Relaxed structures from a DFT study of these cases:
- a Ga vacancy with added H near the interface of amorphous HfO2 on amorphous InGa3Zn2O8
- a Ga vacancy near the interface of amorphous HfO2 on amorphous InGa3Zn2O8

They can include metastable forms and reference structures, such as a clean host or a free molecule. Learned potentials proposed many of the starting structures, and made any amorphous part.

A periodic cell (Ga29Hf40In10O160Zn20, net moment 1 μB), relaxed in r2SCAN:
259
Lattice="11 0 0 0 11 0 0 0 25.96" pbc="T T T"
Ga 0.854 4.84 0.183
O 0.608 1.324 0.37
Ga 1.796 9.342 0.533
O 4.495 5.731 0.724
O 4.27 10.984 0.657
O 0.539 8.021 0.793
O 10.249 5.816 0.941
O 3.435 8.449 0.898
Zn 4.749 1.885 0.978
In 9.716 2.433 1.079
O 7.662 9.964 1.314
Zn 7.255 0.852 1.709
O 1.811 5.495 1.676
O 7.158 5.852 1.683
Zn 7.063 7.958 1.767
In 9.761 9.821 1.801
O 1.018 10.351 1.912
Ga 1.381 1.284 2.117
O 6.195 2.612 2.14
Zn 5.689 4.57 2.068
Ga 4.481 9.763 2.083
O 3.136 2.019 2.169
Ga 0.48 6.76 2.259
O 9.023 7.781 2.285
O 0.566 3.024 2.379
In 3.44 6.762 2.445
O 9.311 0.858 2.458
O 8.865 3.703 2.542
Ga 8.875 5.585 2.493
Zn 2.609 3.832 2.692
O 5.21 8.068 2.834
O 5.739 0.052 2.99
O 1.676 7.839 3.153
O 4.22 4.901 3.367
O 3.312 10.141 3.462
Zn 7.53 2.847 3.624
O 10.559 5.782 3.55
Zn 4.014 0.989 3.689
Ga 1.463 9.647 3.711
Ga 0.145 4.058 3.887
O 10.295 9.631 3.94
O 1.151 0.743 4.04
O 8.125 6.051 4.224
In 9.04 7.939 4.44
In 10.063 0.784 4.482
Ga 6.721 10.641 4.469
O 1.881 4.266 4.554
Ga 5.425 7.88 4.685
O 7.081 8.874 4.659
O 7.998 0.967 4.926
O 3.447 6.914 4.863
O 10.22 2.949 5.029
O 6.592 3.543 5.109
Ga 3.438 5.065 5.149
O 3.656 1.905 5.28
Ga 7.194 5.197 5.502
O 1.601 9.346 5.585
O 5.862 6.426 5.684
O 5.886 0.198 6.012
In 1.878 1.144 6.012
Zn 5.027 2.878 6.139
Ga 2.743 8.047 6.115
O 4.569 8.695 6.327
O 9.679 7.891 6.393
O 10.771 0.273 6.51
Zn 10.994 9.253 6.695
Ga 7.466 1.092 6.768
Ga 10.436 3.37 6.804
O 4.056 4.513 6.808
Ga 4.742 10.362 7.147
O 7.925 5.223 7.219
O 1.002 2.534 7.325
O 10.532 5.104 7.302
Zn 5.633 7.232 7.371
O 3.03 10.983 7.416
O 6.269 2.282 7.556
O 9.047 2.301 7.57
Ga 9.161 6.602 7.624
O 2.023 7.482 7.702
O 8.312 10.736 7.798
Ga 9.959 0.58 8.187
O 7.366 7.61 8.26
Zn 0.805 5.97 8.393
In 7.583 3.652 8.55
Ga 4.135 4.662 8.731
O 0.356 9.846 8.663
O 5.78 10.362 8.664
O 4.535 6.669 8.849
Ga 7.46 9.392 8.84
Ga 2.177 10.293 8.91
Zn 1.76 2.578 9.006
O 3.744 2.853 9.127
O 10.257 7.042 9.052
Zn 5.425 1.594 9.179
Ga 2.862 7.402 9.412
O 5.931 4.605 9.507
O 2.376 5.453 9.529
O 3.489 9.182 9.584
O 1.971 0.721 9.996
O 9.945 1.016 10.007
Ga 10.715 8.586 9.984
O 7.221 2.159 10.068
In 6.341 6.621 10.089
O 8.939 9.289 10.141
O 8.613 4.532 10.446
O 6.482 8.779 10.498
O 1.396 7.837 10.591
Ga 4.908 9.919 10.632
O 4.875 0.757 10.784
O 1.218 3.059 10.782
O 8.351 5.782 10.816
Ga 8.39 1.06 10.989
Zn 0.494 0.418 11.151
In 3.281 2.009 11.222
Ga 1.837 4.821 11.294
Zn 7.042 3.364 11.594
O 3.516 4.062 11.672
Ga 7.946 9.09 11.692
O 0.108 5.21 11.781
O 5.222 6.643 11.828
O 0.071 9.572 11.832
In 10.424 3.196 12.163
O 7.66 10.847 12.199
O 8.452 2.235 12.446
O 4.689 9.412 12.379
Ga 4.684 5.093 12.537
Ga 1.191 8.046 12.48
O 0.033 1.255 12.847
O 2.907 0.925 12.945
O 2.218 6.383 12.851
O 6.161 4.096 13.005
O 7.748 7.954 13.046
Zn 5.789 8.012 13.146
O 1.306 3.604 13.544
O 10.713 7.441 13.488
Zn 10.42 10.367 13.468
Zn 3.569 10.204 13.622
Hf 0.328 5.514 13.848
O 9.722 4.248 13.873
O 2.183 8.693 14.031
Hf 7.438 0.872 14.136
Hf 1.642 1.814 14.193
O 4.306 5.3 14.379
Zn 9.024 7.504 14.484
Hf 3.209 6.989 14.703
O 8.934 10.688 14.697
O 5.779 2.055 14.757
O 5.006 7.978 14.911
O 0.529 10.758 15.04
Hf 5.681 4.041 15.093
O 8.53 2.158 15.342
O 6.177 10.642 15.265
O 1.706 5.746 15.381
O 3.137 2.49 15.526
O 3.311 10.642 15.51
O 7.277 5.092 15.622
O 10.073 6.001 15.651
Hf 9.117 4.165 15.812
O 0.537 2.054 15.901
O 8.006 8.02 16.032
Hf 9.963 0.842 16.119
Hf 4.621 1.012 16.142
Hf 1.605 9.479 16.16
Hf 6.185 8.877 16.42
O 2.788 7.76 16.598
O 0.041 8.138 16.717
O 10.958 4.106 17.016
O 5.386 3.953 17.078
Hf 0.67 6.21 17.065
Hf 1.872 3.002 17.183
O 5.513 7.191 17.538
O 10.094 10.389 17.512
O 5.974 1.211 17.634
O 8.429 4.257 17.736
Hf 9.151 8.493 17.713
Hf 6.835 5.6 17.835
O 9.541 1.826 17.897
O 3.512 1.865 17.91
O 4.943 9.728 17.913
O 7.49 9.667 17.927
O 2.126 10.179 17.887
O 2.178 4.851 18.016
Hf 3.713 8.082 18.446
O 8.248 6.848 18.63
O 1.07 1.871 18.655
Hf 5.284 2.83 18.84
Hf 10.073 3.644 18.89
O 10.755 5.767 18.893
O 1.676 7.533 18.981
Hf 6.405 10.927 19.227
Hf 10.054 0.416 19.277
Hf 2.666 0.525 19.344
O 6.085 4.752 19.463
O 10.139 8.444 19.53
O 3.857 6.452 19.672
O 6.926 2.087 19.815
Hf 1.783 5.639 19.918
O 4.632 0.937 20.008
O 3.255 9.429 20.087
O 8.348 10.807 20.13
O 0.768 10.796 20.185
O 8.86 4.531 20.252
O 4.165 3.442 20.44
O 0.713 3.942 20.354
Hf 9.466 6.504 20.43
O 9.843 2.092 20.471
Hf 0.968 8.779 20.504
O 6.128 9.737 20.936
O 2.359 1.606 21.168
Hf 4.739 5.319 21.197
Hf 7.63 3.26 21.283
O 0.405 6.804 21.256
O 8.045 7.68 21.297
Hf 0.553 2.311 21.525
O 2.658 5.605 21.745
Hf 8.095 9.621 21.811
Hf 4.359 9.043 21.867
O 10.252 9.479 21.924
Hf 4.208 2.01 22.014
O 6.64 4.894 21.997
O 5.29 7.179 22.018
O 2.273 8.444 22.149
O 6.225 2.141 22.502
O 9.146 5.718 22.456
O 4.219 10.96 22.523
O 8.7 2.813 22.944
O 4.233 3.973 22.905
Hf 7.239 6.67 22.936
O 0.469 3.481 23.132
Hf 1.617 6.764 23.075
O 0.413 0.936 23.224
O 7.201 8.698 23.488
O 8.656 10.761 23.491
Hf 10.648 10.155 23.735
Hf 9.645 4.386 23.873
O 3.162 1.713 24.028
O 0.295 8.198 23.95
O 4.266 8.917 24.011
Hf 7.097 2.196 24.399
O 3.088 6.356 24.401
O 0.303 5.789 24.513
O 5.781 5.956 24.457
Hf 3.909 10.856 24.555
O 6.053 0.307 24.681
Hf 1.255 2.173 24.659
O 8.468 6.551 24.719
Hf 4.127 4.475 24.793
O 1.904 10.286 24.937
O 8.025 3.916 25.067
Hf 7.479 9.96 25.147
Hf 4.624 7.448 25.347
O 5.414 3 25.401
Hf 10.172 7.354 25.392
O 10.662 3.489 25.52
O 2.318 3.814 25.476
O 9.59 9.413 25.511
Zn 7.181 5.47 25.791
O 8.193 1.266 25.878
O 6.277 8.382 25.952

A periodic cell (Ga29Hf40In10O160Zn20, charge +1), relaxed in r2SCAN:
259
Lattice="11 0 0 0 11 0 0 0 25.96" pbc="T T T"
O 6.283 8.384 -0.001
Ga 0.851 4.837 0.187
O 0.596 1.324 0.373
Ga 1.792 9.344 0.536
O 4.497 5.731 0.728
O 4.277 10.986 0.658
O 0.498 8.055 0.822
O 10.248 5.824 0.949
O 3.43 8.449 0.895
Zn 4.743 1.892 0.976
In 9.711 2.433 1.082
O 7.649 9.963 1.315
Zn 7.241 0.849 1.713
O 1.813 5.502 1.672
O 7.159 5.853 1.679
Zn 7.064 7.952 1.757
In 9.776 9.811 1.793
O 1.034 10.363 1.918
Ga 1.381 1.292 2.116
O 6.197 2.612 2.145
Zn 5.687 4.572 2.067
Ga 4.482 9.766 2.081
O 3.136 2.026 2.17
Ga 0.49 6.761 2.265
O 8.986 7.789 2.288
O 0.561 3.031 2.38
In 3.447 6.766 2.445
O 9.297 0.845 2.451
O 8.857 3.703 2.546
Ga 8.875 5.585 2.498
Zn 2.608 3.839 2.694
O 5.218 8.075 2.828
O 5.752 0.062 2.99
O 1.687 7.846 3.15
O 4.223 4.902 3.369
O 3.326 10.147 3.469
Zn 7.529 2.844 3.64
O 10.557 5.791 3.552
Zn 4.018 0.998 3.689
Ga 1.472 9.654 3.711
Ga 0.145 4.064 3.893
O 10.294 9.626 3.931
O 1.149 0.749 4.04
O 8.121 6.051 4.226
In 9.03 7.943 4.447
In 10.061 0.779 4.478
Ga 6.721 10.65 4.481
O 1.882 4.276 4.554
Ga 5.423 7.887 4.683
O 7.075 8.883 4.671
O 7.998 0.98 4.925
O 3.45 6.923 4.859
O 10.223 2.949 5.031
O 6.598 3.536 5.133
Ga 3.441 5.075 5.149
O 3.654 1.915 5.278
Ga 7.189 5.201 5.508
O 1.602 9.358 5.584
O 5.85 6.425 5.679
O 5.885 0.223 6.018
In 1.871 1.155 6.009
Zn 5.022 2.88 6.15
Ga 2.744 8.057 6.109
O 4.566 8.712 6.324
O 9.685 7.893 6.393
O 10.765 0.277 6.508
Zn 10.995 9.257 6.693
Ga 7.47 1.119 6.769
Ga 10.427 3.374 6.806
O 4.043 4.512 6.809
Ga 4.739 10.379 7.146
O 7.915 5.236 7.223
O 0.992 2.533 7.337
O 10.518 5.104 7.312
O 3.028 0.004 7.415
Zn 5.628 7.245 7.362
O 6.26 2.291 7.582
O 9.033 2.307 7.568
Ga 9.142 6.617 7.628
O 2.016 7.483 7.691
O 8.304 10.753 7.796
Ga 9.955 0.585 8.185
O 7.366 7.637 8.226
Zn 0.807 5.969 8.376
In 7.588 3.672 8.566
Ga 4.13 4.67 8.725
O 0.353 9.857 8.665
O 5.772 10.38 8.673
O 4.535 6.695 8.848
Ga 7.463 9.402 8.828
Ga 2.172 10.312 8.903
Zn 1.76 2.577 9.011
O 10.266 7.056 9.04
O 3.747 2.843 9.137
Zn 5.441 1.63 9.212
Ga 2.859 7.411 9.397
O 5.906 4.618 9.473
O 2.381 5.453 9.517
O 3.477 9.193 9.572
O 1.965 0.728 10.006
O 9.934 1.027 10.007
Ga 10.714 8.593 9.986
O 7.196 2.194 10.111
In 6.354 6.62 10.066
O 8.936 9.3 10.131
O 8.538 4.531 10.457
O 6.484 8.776 10.488
O 1.397 7.827 10.584
Ga 4.915 9.912 10.591
O 8.352 5.865 10.682
O 4.867 0.752 10.778
O 1.255 3.072 10.791
Ga 8.371 1.065 10.985
Zn 0.477 0.388 11.133
In 3.277 2.018 11.24
Ga 1.864 4.853 11.298
Zn 7.221 3.484 11.648
O 3.536 4.072 11.667
Ga 7.948 9.094 11.681
O 0.108 5.177 11.773
O 5.264 6.636 11.836
O 0.053 9.55 11.823
In 10.477 3.154 12.187
O 7.638 10.85 12.19
O 4.685 9.407 12.352
O 8.505 2.21 12.456
Ga 4.725 5.075 12.533
Ga 1.188 8.03 12.47
O 0.084 1.217 12.846
O 2.208 6.358 12.83
O 2.964 0.923 12.962
O 6.178 4.063 13.026
Zn 5.8 8.013 13.137
O 7.755 7.98 13.055
O 10.714 7.415 13.479
Zn 10.416 10.355 13.465
O 1.304 3.565 13.567
Zn 3.579 10.186 13.62
O 9.719 4.23 13.869
Hf 0.326 5.489 13.852
O 2.189 8.679 14.005
Hf 7.436 0.867 14.135
Hf 1.674 1.771 14.221
O 4.308 5.3 14.364
Zn 9.031 7.5 14.485
Hf 3.207 6.98 14.693
O 8.929 10.682 14.692
O 5.786 2.044 14.78
O 5.001 7.984 14.891
O 0.521 10.737 15.034
Hf 5.65 4.024 15.116
O 8.538 2.149 15.341
O 6.166 10.629 15.253
O 1.704 5.743 15.374
O 3.166 2.501 15.533
O 3.276 10.656 15.49
O 7.256 5.074 15.629
O 10.067 5.989 15.64
Hf 9.097 4.157 15.808
O 0.57 2.014 15.926
O 8.011 8.012 16.029
Hf 9.966 0.832 16.12
Hf 4.626 0.989 16.153
Hf 1.595 9.467 16.169
Hf 6.186 8.867 16.415
O 2.794 7.761 16.585
O 0.035 8.123 16.716
O 10.954 4.092 17.001
O 5.372 3.96 17.099
Hf 0.662 6.193 17.062
Hf 1.882 2.995 17.193
O 5.512 7.19 17.533
O 10.092 10.38 17.511
O 5.982 1.211 17.637
O 8.428 4.253 17.737
Hf 9.147 8.486 17.718
Hf 6.83 5.591 17.843
O 3.512 1.849 17.913
O 9.546 1.819 17.894
O 4.93 9.738 17.88
O 7.482 9.657 17.924
O 2.118 10.174 17.887
O 2.172 4.85 18.013
Hf 3.712 8.08 18.441
O 8.245 6.843 18.634
O 1.072 1.874 18.671
Hf 5.282 2.822 18.85
Hf 10.076 3.638 18.887
O 10.752 5.759 18.888
O 1.679 7.528 18.977
Hf 6.409 10.927 19.227
Hf 10.059 0.414 19.276
Hf 2.666 0.518 19.35
O 6.094 4.74 19.478
O 10.139 8.435 19.531
O 3.861 6.447 19.668
O 6.926 2.078 19.822
Hf 1.786 5.636 19.918
O 4.633 0.933 20.011
O 3.262 9.424 20.081
O 8.351 10.799 20.123
O 0.769 10.787 20.186
O 8.863 4.525 20.253
O 4.158 3.441 20.442
O 0.712 3.944 20.358
Hf 9.467 6.498 20.431
O 9.843 2.088 20.471
Hf 0.968 8.772 20.502
O 6.129 9.733 20.932
O 2.357 1.599 21.172
Hf 4.739 5.317 21.198
Hf 7.629 3.261 21.282
O 0.407 6.799 21.256
O 8.046 7.677 21.299
Hf 0.553 2.311 21.524
O 2.661 5.607 21.747
Hf 8.095 9.618 21.805
Hf 4.36 9.041 21.866
O 10.25 9.473 21.927
Hf 4.202 2.008 22.016
O 6.639 4.893 22.006
O 5.291 7.177 22.019
O 2.273 8.443 22.148
O 6.219 2.144 22.506
O 9.145 5.715 22.459
O 4.216 10.957 22.524
O 8.693 2.811 22.946
O 4.229 3.972 22.908
Hf 7.238 6.668 22.935
O 0.466 3.478 23.136
Hf 1.616 6.765 23.074
O 0.41 0.935 23.225
O 7.195 8.701 23.488
O 8.652 10.765 23.487
Hf 10.647 10.154 23.734
Hf 9.646 4.38 23.873
O 3.16 1.713 24.03
O 0.302 8.201 23.962
O 4.269 8.915 24.014
Hf 7.087 2.195 24.394
O 3.086 6.357 24.407
O 0.303 5.79 24.519
O 5.78 5.957 24.46
Hf 3.904 10.855 24.554
O 6.049 0.309 24.674
Hf 1.25 2.171 24.661
O 8.464 6.551 24.723
Hf 4.12 4.473 24.793
O 1.902 10.288 24.941
O 8.029 3.904 25.078
Hf 7.476 9.963 25.13
Hf 4.62 7.445 25.344
O 5.413 3.002 25.403
Hf 10.168 7.351 25.392
O 10.659 3.49 25.525
O 2.315 3.811 25.481
O 9.577 9.415 25.509
Zn 7.179 5.459 25.787
O 8.171 1.252 25.895

A periodic cell (Ga29Hf40In10O160Zn20, net moment 1 μB), relaxed in r2SCAN:
259
Lattice="11 0 0 0 11 0 0 0 25.96" pbc="T T T"
O 6.284 8.386 -0.001
Ga 0.863 4.842 0.196
O 0.634 1.344 0.386
Ga 1.81 9.363 0.552
O 4.511 5.74 0.732
O 4.282 10.995 0.663
O 0.516 8.071 0.824
O 10.271 5.833 0.948
O 3.446 8.46 0.909
Zn 4.771 1.894 0.993
In 9.737 2.447 1.098
O 7.689 9.971 1.309
Zn 7.283 0.861 1.713
O 1.831 5.518 1.676
O 7.178 5.867 1.696
Zn 7.076 7.975 1.78
In 9.787 9.821 1.811
O 1.052 10.378 1.934
Ga 1.408 1.307 2.134
O 6.217 2.633 2.147
Zn 5.708 4.586 2.08
Ga 4.499 9.783 2.097
O 3.162 2.041 2.186
Ga 0.504 6.781 2.269
O 9.027 7.791 2.318
O 0.593 3.051 2.386
O 9.338 0.864 2.463
Ga 8.889 5.609 2.526
In 3.465 6.779 2.463
O 8.886 3.723 2.558
Zn 2.639 3.856 2.711
O 5.231 8.087 2.854
O 5.767 0.072 2.99
O 1.705 7.86 3.161
O 4.247 4.924 3.387
O 3.341 10.168 3.483
Zn 7.544 2.871 3.638
O 10.582 5.803 3.558
Zn 4.043 1.016 3.713
Ga 1.492 9.669 3.733
Ga 0.175 4.083 3.899
O 10.321 9.653 3.954
O 1.177 0.772 4.058
O 8.15 6.065 4.266
In 10.088 0.804 4.498
In 9.055 7.965 4.469
Ga 6.743 10.676 4.48
O 1.911 4.295 4.569
Ga 5.447 7.898 4.711
O 7.096 8.909 4.686
O 8.021 1.01 4.92
O 3.477 6.933 4.887
O 10.267 2.972 5.048
O 6.623 3.566 5.135
Ga 3.47 5.084 5.179
O 3.679 1.967 5.286
Ga 7.226 5.215 5.561
O 1.63 9.365 5.605
O 5.889 6.45 5.721
O 5.886 0.286 5.992
In 1.892 1.221 6.023
Ga 2.767 8.063 6.14
Zn 5.063 2.907 6.171
O 4.589 8.734 6.342
O 9.724 7.929 6.409
O 10.803 0.32 6.537
Zn 0.019 9.309 6.71
Ga 7.489 1.167 6.761
Ga 10.472 3.423 6.82
O 4.084 4.535 6.849
Ga 4.751 10.418 7.119
O 7.957 5.239 7.277
O 10.571 5.154 7.312
O 3.05 0.066 7.431
O 1.04 2.596 7.357
Zn 5.679 7.273 7.409
O 9.09 2.331 7.564
O 6.32 2.357 7.601
Ga 9.165 6.656 7.647
O 2.061 7.49 7.726
O 8.32 10.792 7.764
Ga 9.953 0.63 8.217
O 7.412 7.68 8.232
Zn 0.828 5.997 8.442
O 5.781 10.458 8.632
In 7.723 3.658 8.662
O 0.401 9.915 8.696
Ga 4.225 4.708 8.77
Ga 7.462 9.457 8.827
O 4.595 6.702 8.893
Ga 2.204 10.399 8.932
Zn 1.815 2.706 9.029
O 10.275 7.08 9.066
Zn 5.481 1.577 9.178
O 3.795 2.887 9.18
Ga 2.902 7.445 9.428
O 6.026 4.633 9.573
O 2.435 5.493 9.576
O 3.483 9.249 9.596
O 1.971 0.849 10.031
Ga 10.706 8.634 9.968
O 9.922 1.053 10.056
O 7.204 2.036 10.096
O 8.957 9.43 10.082
In 6.415 6.642 10.17
O 8.76 3.946 10.531
O 6.451 8.851 10.463
O 1.401 7.864 10.591
O 1.103 3.243 10.747
Ga 4.921 9.921 10.652
O 4.938 0.761 10.813
Ga 8.332 0.885 11.039
Zn 0.476 0.395 11.137
O 8.279 6.906 11.145
In 3.37 2.007 11.259
Ga 1.942 4.908 11.362
Zn 7.213 3.46 11.606
O 0.087 5.207 11.645
Ga 8.016 8.816 11.614
O 3.566 4.031 11.694
O 5.131 6.676 11.837
O 0.049 9.571 11.861
In 10.224 3.156 11.966
O 7.76 10.611 12.25
O 4.612 9.428 12.389
O 8.275 2.035 12.549
Ga 4.747 5.084 12.541
Ga 1.142 8.017 12.462
O 10.958 1.304 12.787
O 2.186 6.312 12.805
O 2.826 0.9 12.916
O 6.207 4.089 13.002
Zn 5.717 8.045 13.155
O 7.65 7.971 13.211
O 10.64 7.271 13.327
O 1.354 3.64 13.41
Zn 10.332 10.419 13.444
Zn 3.475 10.181 13.63
O 9.736 4.123 13.81
Hf 0.316 5.405 13.841
O 2.109 8.611 14.028
Hf 7.407 0.806 14.111
Hf 1.548 1.849 14.12
O 4.309 5.25 14.384
Zn 8.969 7.341 14.499
O 5.717 2.005 14.732
Hf 3.189 6.934 14.704
O 8.91 10.653 14.748
O 4.947 7.943 14.93
O 0.526 10.783 15.017
Hf 5.717 3.997 15.067
O 6.108 10.584 15.265
O 8.454 2.114 15.361
O 1.683 5.671 15.361
O 3.035 2.394 15.509
O 3.285 10.552 15.518
O 7.32 5.043 15.585
O 10.079 5.922 15.575
O 0.403 2.151 15.792
Hf 9.127 4.069 15.797
Hf 9.933 0.827 16.116
Hf 4.588 0.954 16.125
O 7.983 7.929 16.075
Hf 1.556 9.458 16.153
Hf 6.174 8.844 16.418
O 2.721 7.695 16.589
O 10.995 8.086 16.678
O 10.95 4.107 17.039
Hf 1.829 2.971 17.15
O 5.398 3.939 17.05
Hf 0.675 6.182 17.06
O 5.487 7.164 17.53
O 10.142 10.364 17.499
O 5.946 1.191 17.614
O 8.435 4.247 17.712
Hf 9.139 8.48 17.714
Hf 6.84 5.592 17.811
O 9.51 1.809 17.892
O 3.492 1.861 17.901
O 4.939 9.7 17.912
O 7.495 9.678 17.894
O 2.133 10.114 17.885
O 2.176 4.817 18.002
Hf 3.688 8.067 18.43
O 1.037 1.791 18.578
O 8.241 6.835 18.642
Hf 5.271 2.82 18.814
Hf 10.056 3.63 18.895
O 10.749 5.755 18.892
O 1.659 7.508 18.973
Hf 6.404 10.923 19.215
Hf 10.066 0.4 19.262
Hf 2.666 0.496 19.328
O 6.082 4.747 19.436
O 10.135 8.431 19.526
O 3.841 6.44 19.662
O 6.915 2.079 19.798
Hf 1.778 5.615 19.91
O 4.625 0.92 19.993
O 3.252 9.41 20.082
O 8.351 10.793 20.114
O 0.773 10.777 20.182
O 0.72 3.902 20.323
O 8.852 4.518 20.254
O 4.176 3.433 20.434
Hf 9.461 6.495 20.431
O 9.853 2.07 20.462
Hf 0.966 8.759 20.503
O 6.129 9.736 20.927
O 2.355 1.602 21.138
Hf 4.736 5.315 21.184
Hf 7.609 3.25 21.28
O 0.404 6.785 21.256
O 8.044 7.677 21.298
Hf 0.55 2.292 21.532
O 2.653 5.586 21.738
Hf 8.094 9.618 21.804
Hf 4.361 9.039 21.865
O 10.255 9.464 21.922
Hf 4.203 2.005 22.006
O 6.636 4.894 21.983
O 5.286 7.174 22.01
O 2.277 8.431 22.144
O 6.22 2.136 22.499
O 9.139 5.716 22.46
O 4.218 10.958 22.519
O 8.699 2.811 22.932
O 4.236 3.971 22.903
Hf 7.236 6.67 22.939
O 0.473 3.477 23.126
Hf 1.625 6.753 23.074
O 0.419 0.932 23.23
O 7.19 8.701 23.48
O 8.66 10.757 23.482
Hf 10.652 10.146 23.731
Hf 9.652 4.381 23.866
O 3.165 1.714 24.017
O 0.32 8.198 23.958
O 4.271 8.92 24.014
Hf 7.101 2.201 24.402
O 3.099 6.357 24.399
O 0.309 5.787 24.513
O 5.789 5.961 24.46
Hf 3.92 10.859 24.558
O 6.066 0.308 24.683
Hf 1.265 2.176 24.665
O 8.473 6.583 24.724
Hf 4.138 4.479 24.789
O 1.919 10.296 24.949
O 8.019 3.939 25.043
Hf 7.488 9.954 25.143
O 5.42 3 25.401
Hf 10.187 7.355 25.395
Hf 4.629 7.453 25.357
O 10.665 3.496 25.523
O 2.325 3.82 25.474
O 9.596 9.416 25.499
Zn 7.199 5.491 25.802
O 8.205 1.293 25.883
